Relaxed structures from a DFT study of these cases:
- an inhibitor layer of trimethoxy(phenyl)silane (bound by SiPh(OMe)3 + H* → SiC8H11O2* + CH4O) on amorphous HfO2 with 6.7 OH per nm²
- a full inhibitor layer of trimethoxy(phenyl)silane (bound by SiPh(OMe)3 + H* → SiC8H11O2* + CH4O) on amorphous HfO2 with 6.7 OH per nm²

They can include metastable forms and reference structures, such as a clean host or a free molecule. Learned potentials proposed many of the starting structures, and made any amorphous part.

A slab (C16H34Hf28O67Si2), relaxed in r2SCAN+rVV10 with the first 49 atoms held:
147
Lattice="11.0452 0 0 -0.3012 10.8186 0 0 0 32.5" pbc="T T F"
H 3.936 6.808 6
O 4.147 7.473 6.655
H 0.503 1.544 7.021
H 2.618 3.776 7.005
O 1.034 0.885 7.479
O 1.971 3.436 7.627
H 6.892 8.544 7.691
O 1.544 9.102 7.869
O 9.528 8.735 8.066
Hf 3.057 7.979 8.209
H 4.377 10.627 8.22
O 2.018 6.307 8.3
O 4.565 9.685 8.312
O 6.901 8.257 8.61
Hf -0.088 9.996 8.559
O 10.165 4.413 8.75
Hf 2.333 1.742 8.914
O 4.261 1.958 8.916
Hf 1.026 4.792 8.981
H 6.879 6.044 8.958
O 9.872 0.572 9.287
O 6.962 5.309 9.578
O 7.571 2.533 9.751
Hf 8.725 8.243 9.782
O 1.72 0.124 9.932
Hf 5.617 9.168 10.042
O 1.548 3.061 10.13
Hf 8.717 4.309 10.109
O 3.958 7.954 10.117
Hf 5.618 2.347 10.356
O 9.403 6.454 10.389
O 10.53 9.066 10.431
O 5.564 0.263 10.567
Hf 8.797 1.012 10.78
O 7.66 9.826 10.836
O 0.983 5.385 10.872
O 5.046 4.194 10.951
O 6.887 7.56 10.973
O 9.74 2.813 11.216
Hf 6.206 5.764 11.69
O 1.466 8.172 11.661
Hf 0.733 10.249 11.7
Hf -0.152 6.857 11.828
Hf 0.517 3.438 11.92
O 7.726 4.499 11.956
O 4.279 2.079 12.061
O 6.846 1.814 12.203
Hf 3.387 7.977 12.179
O 5.192 9.052 12.168
O 9.958 0.162 12.268
O 0.981 1.474 12.34
O 4.174 6.116 12.329
O 10.293 5.026 12.59
O 2.812 10.177 12.56
Hf 5.162 0.31 12.65
Hf 4.004 4.009 12.735
Hf 7.386 8.692 12.744
O 9.411 8.102 12.761
O 2.085 3.825 13.178
O 6.789 6.865 13.476
O 6.679 10.452 13.496
Hf 7.463 3.128 13.636
O 5.738 4.221 13.603
O 0.461 9.91 13.722
O 0.387 6.857 13.89
Hf 10.798 1.071 13.997
O 8.86 1.732 14.246
O 3.02 8.106 14.235
O -0.069 3.152 14.257
O 4.413 0.27 14.548
Hf 10.198 5.141 14.573
Hf 10.162 8.598 14.715
Hf 2.274 10.093 14.716
O 8.271 4.673 14.819
H 5.748 4.965 14.819
O 7.98 8.788 14.824
O 3.187 5.152 14.99
Hf 7.923 0.139 15.131
O 1.58 1.215 15.091
O 6.571 1.865 15.146
Hf 1.87 3.329 15.205
Hf 1.914 6.793 15.349
Hf 7.381 6.761 15.436
O 9.65 10.531 15.409
O 3.878 2.826 15.467
O 9.445 6.855 15.561
O 5.813 5.426 15.734
O 0.726 5.061 15.831
O 0.964 8.576 15.84
Hf 4.983 1.305 16.215
O 6.183 8.02 16.537
O 3.069 10.434 16.669
O 6.287 10.638 16.687
Hf 4.215 4.702 16.763
H 6.155 9.637 16.754
H 5.462 7.597 17.017
O 2.97 6.494 17.137
O 2.369 3.68 17.306
H 0.326 10.448 17.29
O 5.296 3.01 17.507
H 1.708 4.273 17.682
H 3.261 7.208 17.724
H 9.85 5.652 17.804
O 7.818 6.089 17.756
H 9.444 7.355 18.069
H 5.908 3.108 18.243
H 8.395 3.542 18.256
O 5.201 5.676 18.314
C 9.146 6.329 18.284
Si 3.075 10.241 18.252
H 9.196 10.221 18.387
C 0.284 10.405 18.371
O 4.508 0.607 18.537
O 3.689 8.773 18.688
Si 6.65 5.827 18.946
C 10.096 10.268 18.994
H 6 8.734 19.108
C 1.463 10.453 19.126
C 8.087 3.4 19.289
H 7.762 8.668 19.254
H 6.377 0.588 19.393
H 9.157 6.167 19.364
H 9.283 1.638 19.54
C 5.342 0.791 19.675
H 3.945 7.107 19.838
C 6.822 8.418 19.752
C 7.215 4.323 19.883
C 3.499 8.095 19.936
H 5.253 1.819 20.029
C 8.584 2.319 20.006
O 6.761 7.032 20.046
H 2.436 8.005 20.167
C 10.016 10.196 20.38
H 5.056 0.111 20.482
C 1.358 10.436 20.523
H 4.001 8.627 20.749
H 6.768 8.963 20.698
H 9.054 10.061 20.861
C 0.123 10.313 21.148
H 2.249 10.5 21.141
C 6.834 4.107 21.214
C 8.2 2.128 21.328
H 6.171 4.814 21.702
H 8.603 1.295 21.892
C 7.312 3.015 21.928
H 0.063 10.29 22.23
H 7.011 2.867 22.959
